Relaxed structures: Fm-3m Co2MnGe(100) on P63/mmc Al5C3N(0001)

3 cells of Co2MnGe(100) on 5 of Al5C3N(0001), with [001] along [1-100]; the film is strained by +1.5% and −2.3% in the plane and +0.5% along its normal. The learned potential PET-MAD placed the film on the substrate, for up to three pairs of terminations. DFT then relaxed up to 6 Å on each side of the interface, with the rest of the substrate held and the rest of the film rigid, and the same atoms of each slab alone.

The interface (50 Al, 30 C, 30 Co, 15 Ge, 15 Mn and 10 N atoms), relaxed in r2SCAN+rVV10:
150
Lattice="0 5.7543 0 -8.3056 -2.8772 0 0 0 48" pbc="T T F"
N -6.642 -0.003 7.314
N -3.32 -0.003 7.314
N -8.303 2.874 7.314
N -4.981 2.874 7.314
N -1.659 2.874 7.314
Al -6.643 -1.921 7.453
Al -8.304 0.956 7.453
Al -4.982 0.956 7.453
Al -1.66 0.956 7.453
Al -3.321 3.833 7.453
Al -6.643 -0.004 9.344
Al -3.321 -0.004 9.344
Al -8.304 2.873 9.344
Al -4.982 2.873 9.344
Al -1.66 2.873 9.344
C -6.642 -1.922 9.664
C -8.303 0.955 9.664
C -4.981 0.955 9.664
C -1.659 0.955 9.664
C -3.32 3.833 9.664
Al -6.644 -1.918 11.576
Al -4.983 0.959 11.576
Al -1.661 0.959 11.576
Al -3.322 3.836 11.576
Al 0 3.836 11.576
C -6.644 0 12.566
C -3.322 0 12.566
C 0 0 12.566
C -4.983 2.877 12.566
C -1.661 2.877 12.566
Al -4.983 -0.959 13.557
Al -6.644 1.918 13.557
Al -3.322 1.918 13.557
Al 0 1.918 13.557
Al -1.661 4.795 13.557
C -4.983 -0.959 15.473
C -6.644 1.918 15.473
C -3.322 1.918 15.473
C 0 1.918 15.473
C -1.661 4.795 15.473
Al -6.644 0 15.765
Al -3.322 0 15.765
Al 0 0 15.765
Al -4.983 2.877 15.765
Al -1.661 2.877 15.765
Al -4.983 -0.959 17.755
N -6.644 0 17.755
N -3.322 0 17.755
N 0 0 17.755
Al -6.644 1.918 17.755
Al -3.322 1.918 17.755
Al 0 1.918 17.755
N -4.983 2.877 17.755
N -1.661 2.877 17.755
Al -1.661 4.795 17.755
Al -6.644 0 19.746
Al -3.322 0 19.746
Al 0 0 19.746
Al -4.983 2.877 19.746
Al -1.661 2.877 19.746
C -4.983 -0.959 20.038
C -6.644 1.918 20.038
C -3.322 1.918 20.038
C 0 1.918 20.038
C -1.661 4.795 20.038
Al -8.3 -0.951 21.955
Al -4.976 -0.974 21.952
Al -6.657 1.918 21.953
Al -3.325 1.936 21.959
Al -1.666 4.774 21.952
C -6.644 -0.004 22.939
C -3.324 -0.007 22.924
C -0.005 5.746 22.932
C -4.989 2.885 22.973
C -1.66 2.886 22.986
Al -4.978 0.938 23.917
Al -1.667 0.922 23.908
Al -6.684 -1.921 23.951
Al -8.265 0.964 23.972
Al -3.333 3.855 23.989
C -4.964 0.919 25.807
C -1.68 0.891 25.797
C -6.699 -1.969 25.866
C -8.273 0.903 25.908
C -3.325 3.809 25.956
Al -5.036 2.797 26.127
Al -1.627 2.765 26.067
Al -6.563 -0.066 26.23
Al -3.324 -0.013 26.18
Al -0.082 5.68 26.243
Co -7.087 -1.899 27.88
Co -4.776 1.03 27.911
Co -1.827 1.058 27.905
Co -2.076 4.106 27.919
Co -7.648 1.078 27.972
Co -4.394 4.123 27.971
Mn -6.058 -0.326 29.395
Ge -6.017 2.473 29.424
Mn -3.273 2.488 29.358
Ge -0.517 2.491 29.379
Mn -0.485 5.472 29.389
Ge -3.261 -0.213 29.492
Co -7.403 -1.78 30.817
Co -7.447 1.091 30.815
Co -4.646 3.987 30.798
Co -1.886 3.986 30.782
Co -4.668 1.12 30.853
Co -1.87 1.135 30.85
Ge -6.04 -0.336 32.25
Mn -0.497 2.553 32.25
Ge -0.5 5.416 32.246
Mn -3.267 -0.337 32.251
Mn -6.045 2.551 32.25
Ge -3.271 2.566 32.254
Co -7.423 -1.768 33.678
Co -7.423 1.109 33.678
Co -4.655 1.109 33.678
Co -1.886 1.109 33.678
Co -4.655 3.987 33.678
Co -1.886 3.987 33.678
Mn -6.039 -0.329 35.102
Ge -3.27 -0.329 35.102
Ge -6.039 2.548 35.102
Mn -3.27 2.548 35.102
Ge -0.502 2.548 35.102
Mn -0.502 5.425 35.102
Co -7.423 -1.768 36.526
Co -7.423 1.109 36.526
Co -4.655 1.109 36.526
Co -1.886 1.109 36.526
Co -4.655 3.987 36.526
Co -1.886 3.987 36.526
Ge -6.039 -0.329 37.95
Mn -3.27 -0.329 37.95
Mn -6.039 2.548 37.95
Ge -3.27 2.548 37.95
Mn -0.502 2.548 37.95
Ge -0.502 5.425 37.95
Co -7.423 -1.768 39.373
Co -7.423 1.109 39.373
Co -4.655 1.109 39.373
Co -1.886 1.109 39.373
Co -4.655 3.987 39.373
Co -1.886 3.987 39.373
Mn -6.039 -0.329 40.797
Ge -3.27 -0.329 40.797
Ge -6.039 2.548 40.797
Mn -3.27 2.548 40.797
Ge -0.502 2.548 40.797
Mn -0.502 5.425 40.797

The strained slab of Fm-3m Co2MnGe(100) alone (30 Co, 15 Ge and 15 Mn atoms), relaxed in r2SCAN+rVV10:
60
Lattice="0 5.7543 0 -8.3056 -2.8772 0 0 0 25.92" pbc="T T F"
Co -7.48 -1.663 6.418
Co -7.481 1.214 6.419
Co -4.712 1.215 6.418
Co -1.944 1.214 6.419
Co -4.712 4.091 6.419
Co -1.943 4.092 6.418
Mn -6.096 -0.225 7.979
Ge -3.328 -0.225 7.967
Ge -6.097 2.652 7.967
Mn -3.328 2.652 7.979
Ge -0.56 2.652 7.967
Mn -0.559 5.53 7.979
Co -7.481 -1.663 9.392
Co -7.481 1.214 9.391
Co -4.712 1.214 9.392
Co -1.944 1.214 9.391
Co -4.712 4.091 9.391
Co -1.944 4.091 9.392
Ge -6.096 -0.225 10.828
Mn -3.328 -0.225 10.82
Mn -6.096 2.652 10.82
Ge -3.328 2.653 10.828
Mn -0.559 2.652 10.82
Ge -0.559 5.53 10.828
Co -7.481 -1.663 12.248
Co -7.481 1.214 12.248
Co -4.712 1.214 12.248
Co -1.944 1.214 12.248
Co -4.712 4.091 12.248
Co -1.944 4.091 12.248
Mn -6.097 -0.225 13.672
Ge -3.328 -0.225 13.672
Ge -6.097 2.653 13.672
Mn -3.328 2.653 13.672
Ge -0.559 2.653 13.672
Mn -0.559 5.53 13.672
Co -7.481 -1.663 15.096
Co -7.481 1.214 15.096
Co -4.712 1.214 15.096
Co -1.944 1.214 15.096
Co -4.712 4.091 15.096
Co -1.944 4.091 15.096
Ge -6.097 -0.225 16.519
Mn -3.328 -0.225 16.519
Mn -6.097 2.653 16.519
Ge -3.328 2.653 16.519
Mn -0.559 2.653 16.519
Ge -0.559 5.53 16.519
Co -7.481 -1.663 17.943
Co -7.481 1.214 17.943
Co -4.712 1.214 17.943
Co -1.944 1.214 17.943
Co -4.712 4.091 17.943
Co -1.944 4.091 17.943
Mn -6.097 -0.225 19.367
Ge -3.328 -0.225 19.367
Ge -6.097 2.653 19.367
Mn -3.328 2.653 19.367
Ge -0.559 2.653 19.367
Mn -0.559 5.53 19.367

The interface (50 Al, 30 C, 30 Co, 15 Ge, 15 Mn and 10 N atoms), relaxed in r2SCAN+rVV10:
150
Lattice="0 5.7543 0 -8.3056 -2.8772 0 0 0 48" pbc="T T F"
Al -6.645 -0.001 7.243
Al -3.323 -0.001 7.243
Al -4.984 2.876 7.243
Al -1.662 2.876 7.243
Al -0.001 5.753 7.243
C -4.984 -0.96 7.487
C -6.645 1.917 7.487
C -3.323 1.917 7.487
C -0.001 1.917 7.487
C -1.662 4.794 7.487
Al -8.302 -0.961 9.428
Al -4.98 -0.961 9.428
Al -6.641 1.916 9.428
Al -3.319 1.916 9.428
Al -1.658 4.793 9.428
C -6.644 -0.002 10.435
C -3.321 -0.002 10.435
C -4.983 2.875 10.435
C -1.66 2.875 10.435
C 0.001 5.753 10.435
Al -6.644 -1.919 11.42
Al -4.983 0.958 11.42
Al -1.661 0.958 11.42
Al -3.322 3.835 11.42
Al 0 3.835 11.42
C -6.644 -1.918 13.334
C -4.983 0.959 13.334
C -1.661 0.959 13.334
C -3.322 3.836 13.334
C 0 3.836 13.334
Al -6.644 0 13.625
Al -3.322 0 13.625
Al 0 0 13.625
Al -4.983 2.877 13.625
Al -1.661 2.877 13.625
Al -6.644 -1.918 15.616
N -6.644 0 15.616
N -3.322 0 15.616
N 0 0 15.616
Al -4.983 0.959 15.616
Al -1.661 0.959 15.616
N -4.983 2.877 15.616
N -1.661 2.877 15.616
Al -3.322 3.836 15.616
Al 0 3.836 15.616
Al -6.644 0 17.606
Al -3.322 0 17.606
Al 0 0 17.606
Al -4.983 2.877 17.606
Al -1.661 2.877 17.606
C -6.644 -1.918 17.898
C -4.983 0.959 17.898
C -1.661 0.959 17.898
C -3.322 3.836 17.898
C 0 3.836 17.898
Al -6.644 -1.918 19.814
Al -4.983 0.959 19.814
Al -1.661 0.959 19.814
Al -3.322 3.836 19.814
Al 0 3.836 19.814
C -6.644 0 20.805
C -3.322 0 20.805
C 0 0 20.805
C -4.983 2.877 20.805
C -1.661 2.877 20.805
Al -3.32 1.907 21.741
Al -4.966 -0.959 21.83
Al -6.628 1.925 21.801
Al -0.017 1.927 21.805
Al -1.676 4.794 21.834
C -3.318 1.901 23.601
C -6.622 1.928 23.723
C -0.017 1.93 23.73
C -4.969 -0.962 23.774
C -1.671 4.793 23.777
Al -6.652 0.003 24.005
Al -4.907 2.835 24.037
Al -8.294 2.879 24.01
Al -3.316 0.067 24.079
Al -1.733 2.842 24.05
Al -5.001 -1.015 25.913
Al -6.613 1.915 25.912
Al -0.025 1.917 25.925
N -6.654 0.012 26.036
N -4.947 2.842 26.024
N -1.695 2.847 26.029
N -8.27 2.889 26.02
Al -1.629 4.756 25.957
N -3.329 -0.008 26.169
Al -3.324 1.887 26.505
Co -7.328 0.14 28.025
Co -7.701 3.01 27.993
Co -4.728 0.156 28.12
Co -5.017 2.921 28.062
Co -1.72 2.947 28.064
Co -2.148 0.1 28.157
Mn -3.377 1.655 29.501
Ge -3.379 4.344 29.522
Mn -6.169 -1.333 29.588
Ge -0.616 1.54 29.61
Ge -6.179 1.59 29.642
Mn -0.602 4.452 29.582
Co -7.531 0.133 31.001
Co -4.742 0.123 30.958
Co -2.014 0.129 30.984
Co -7.546 3.015 31.021
Co -4.767 3.014 31.001
Co -1.983 3.008 30.992
Ge -6.142 -1.299 32.431
Mn -6.139 1.561 32.42
Ge -3.378 1.563 32.412
Mn -0.619 1.57 32.423
Mn -3.377 4.447 32.411
Ge -0.62 4.449 32.431
Co -7.532 0.129 33.85
Co -4.763 0.129 33.85
Co -1.994 0.129 33.85
Co -7.532 3.006 33.85
Co -4.763 3.006 33.85
Co -1.994 3.006 33.85
Mn -6.147 -1.31 35.274
Ge -6.147 1.568 35.274
Mn -3.379 1.567 35.274
Ge -0.61 1.567 35.274
Ge -3.379 4.445 35.274
Mn -0.61 4.445 35.274
Co -7.532 0.129 36.697
Co -4.763 0.129 36.697
Co -1.994 0.129 36.697
Co -7.532 3.006 36.697
Co -4.763 3.006 36.697
Co -1.994 3.006 36.697
Ge -6.147 -1.31 38.121
Mn -6.147 1.568 38.121
Ge -3.379 1.567 38.121
Mn -0.61 1.567 38.121
Mn -3.379 4.445 38.121
Ge -0.61 4.445 38.121
Co -7.532 0.129 39.545
Co -4.763 0.129 39.545
Co -1.994 0.129 39.545
Co -7.532 3.006 39.545
Co -4.763 3.006 39.545
Co -1.994 3.006 39.545
Mn -6.147 -1.31 40.969
Ge -6.147 1.568 40.969
Mn -3.379 1.567 40.969
Ge -0.61 1.567 40.969
Ge -3.379 4.445 40.969
Mn -0.61 4.445 40.969

The interface (50 Al, 30 C, 30 Co, 15 Ge, 15 Mn and 10 N atoms), relaxed in r2SCAN+rVV10:
150
Lattice="0 5.7543 0 -8.3056 -2.8772 0 0 0 48" pbc="T T F"
N -6.642 -0.003 7.067
N -3.32 -0.003 7.067
N -8.303 2.874 7.067
N -4.981 2.874 7.067
N -1.659 2.874 7.067
Al -6.643 -1.921 7.206
Al -8.304 0.956 7.206
Al -4.982 0.956 7.206
Al -1.66 0.956 7.206
Al -3.321 3.833 7.206
Al -6.643 -0.004 9.097
Al -3.321 -0.004 9.097
Al -8.304 2.873 9.097
Al -4.982 2.873 9.097
Al -1.66 2.873 9.097
C -6.642 -1.922 9.417
C -8.303 0.955 9.417
C -4.981 0.955 9.417
C -1.659 0.955 9.417
C -3.32 3.833 9.417
Al -6.644 -1.918 11.329
Al -4.983 0.959 11.329
Al -1.661 0.959 11.329
Al -3.322 3.836 11.329
Al 0 3.836 11.329
C -6.644 0 12.319
C -3.322 0 12.319
C 0 0 12.319
C -4.983 2.877 12.319
C -1.661 2.877 12.319
Al -4.983 -0.959 13.31
Al -6.644 1.918 13.31
Al -3.322 1.918 13.31
Al 0 1.918 13.31
Al -1.661 4.795 13.31
C -4.983 -0.959 15.226
C -6.644 1.918 15.226
C -3.322 1.918 15.226
C 0 1.918 15.226
C -1.661 4.795 15.226
Al -6.644 0 15.518
Al -3.322 0 15.518
Al 0 0 15.518
Al -4.983 2.877 15.518
Al -1.661 2.877 15.518
Al -4.983 -0.959 17.508
N -6.644 0 17.508
N -3.322 0 17.508
N 0 0 17.508
Al -6.644 1.918 17.508
Al -3.322 1.918 17.508
Al 0 1.918 17.508
N -4.983 2.877 17.508
N -1.661 2.877 17.508
Al -1.661 4.795 17.508
Al -6.644 0 19.499
Al -3.322 0 19.499
Al 0 0 19.499
Al -4.983 2.877 19.499
Al -1.661 2.877 19.499
C -4.983 -0.959 19.791
C -6.644 1.918 19.791
C -3.322 1.918 19.791
C 0 1.918 19.791
C -1.661 4.795 19.791
Al -4.974 -0.982 21.692
Al -6.657 1.898 21.699
Al -3.301 1.919 21.708
Al -0.028 1.946 21.72
Al -1.644 4.829 21.724
C -6.656 0.006 22.671
C -3.299 0.009 22.693
C -0.02 0.005 22.734
C -4.978 2.87 22.658
C -1.65 2.888 22.765
Al -6.655 -1.918 23.626
Al -4.972 0.933 23.614
Al -3.324 3.855 23.689
Al -8.284 0.989 23.779
Al -1.666 0.994 23.804
C -6.625 -1.925 25.52
C -4.976 0.938 25.509
C -3.368 3.846 25.613
C -8.24 0.99 25.755
C -1.684 1.001 25.796
Al -5.009 2.824 25.758
Al -6.574 -0.052 25.863
Al -8.263 -2.807 26.03
Al -3.372 -0.011 25.955
Al -1.674 2.982 26.056
Mn -7.681 1.058 28.087
Mn -1.899 1.071 28.074
Mn -4.686 3.97 28.195
Ge -4.747 1.113 28.413
Ge -7.534 -1.818 28.476
Ge -1.978 3.899 28.51
Co -6.145 -0.336 29.669
Co -3.359 -0.341 29.698
Co -6.137 2.501 29.698
Co -3.366 2.483 29.748
Co -0.593 2.476 29.782
Co -0.611 5.369 29.758
Mn -7.498 -1.819 31.196
Ge -7.512 1.066 31.176
Mn -4.762 1.061 31.184
Ge -1.986 1.066 31.198
Mn -1.993 3.942 31.21
Ge -4.756 3.951 31.161
Co -6.132 -0.375 32.605
Co -3.375 -0.372 32.603
Co -6.129 2.501 32.607
Co -3.378 2.504 32.608
Co -0.59 2.503 32.609
Co -0.595 5.382 32.608
Ge -7.519 -1.811 34.034
Mn -7.519 1.066 34.034
Ge -4.75 1.066 34.034
Mn -1.981 1.066 34.034
Mn -4.75 3.943 34.034
Ge -1.981 3.943 34.034
Co -6.134 -0.372 35.458
Co -3.366 -0.372 35.458
Co -6.134 2.505 35.458
Co -3.366 2.505 35.458
Co -0.597 2.505 35.458
Co -0.597 5.382 35.458
Mn -7.519 -1.811 36.881
Ge -7.519 1.066 36.881
Mn -4.75 1.066 36.881
Ge -1.981 1.066 36.881
Ge -4.75 3.943 36.881
Mn -1.981 3.943 36.881
Co -6.134 -0.372 38.305
Co -3.366 -0.372 38.305
Co -6.134 2.505 38.305
Co -3.366 2.505 38.305
Co -0.597 2.505 38.305
Co -0.597 5.382 38.305
Ge -7.519 -1.811 39.729
Mn -7.519 1.066 39.729
Ge -4.75 1.066 39.729
Mn -1.981 1.066 39.729
Mn -4.75 3.943 39.729
Ge -1.981 3.943 39.729
Co -6.134 -0.372 41.153
Co -3.366 -0.372 41.153
Co -6.134 2.505 41.153
Co -3.366 2.505 41.153
Co -0.597 2.505 41.153
Co -0.597 5.382 41.153

The strained slab of Fm-3m Co2MnGe(100) alone (30 Co, 15 Ge and 15 Mn atoms), relaxed in r2SCAN+rVV10:
60
Lattice="0 5.7543 0 -8.3056 -2.8772 0 0 0 25.92" pbc="T T F"
Mn -7.47 1.145 6.465
Mn -1.932 1.145 6.465
Mn -4.701 4.023 6.465
Ge -7.47 -1.732 6.606
Ge -4.702 1.145 6.606
Ge -1.933 4.022 6.606
Co -3.317 -0.293 7.95
Co -6.085 2.584 7.95
Co -0.548 2.584 7.95
Co -6.086 -0.294 7.952
Co -3.317 2.584 7.952
Co -0.549 5.461 7.952
Mn -7.47 -1.732 9.394
Ge -7.47 1.146 9.407
Mn -4.701 1.145 9.394
Ge -1.933 1.146 9.407
Ge -4.701 4.023 9.407
Mn -1.933 4.022 9.394
Co -6.086 -0.293 10.823
Co -3.317 -0.293 10.827
Co -6.085 2.584 10.827
Co -3.317 2.584 10.823
Co -0.548 2.584 10.827
Co -0.548 5.461 10.823
Ge -7.47 -1.732 12.248
Mn -7.47 1.145 12.248
Ge -4.701 1.145 12.248
Mn -1.933 1.145 12.248
Mn -4.701 4.023 12.248
Ge -1.933 4.023 12.248
Co -6.085 -0.293 13.672
Co -3.317 -0.293 13.672
Co -6.085 2.584 13.672
Co -3.317 2.584 13.672
Co -0.548 2.584 13.672
Co -0.548 5.461 13.672
Mn -7.47 -1.732 15.096
Ge -7.47 1.145 15.096
Mn -4.701 1.145 15.096
Ge -1.933 1.145 15.096
Ge -4.701 4.023 15.096
Mn -1.933 4.023 15.096
Co -6.085 -0.293 16.519
Co -3.317 -0.293 16.519
Co -6.085 2.584 16.519
Co -3.317 2.584 16.519
Co -0.548 2.584 16.519
Co -0.548 5.461 16.519
Ge -7.47 -1.732 17.943
Mn -7.47 1.145 17.943
Ge -4.701 1.145 17.943
Mn -1.933 1.145 17.943
Mn -4.701 4.023 17.943
Ge -1.933 4.023 17.943
Co -6.085 -0.293 19.367
Co -3.317 -0.293 19.367
Co -6.085 2.584 19.367
Co -3.317 2.584 19.367
Co -0.548 2.584 19.367
Co -0.548 5.461 19.367
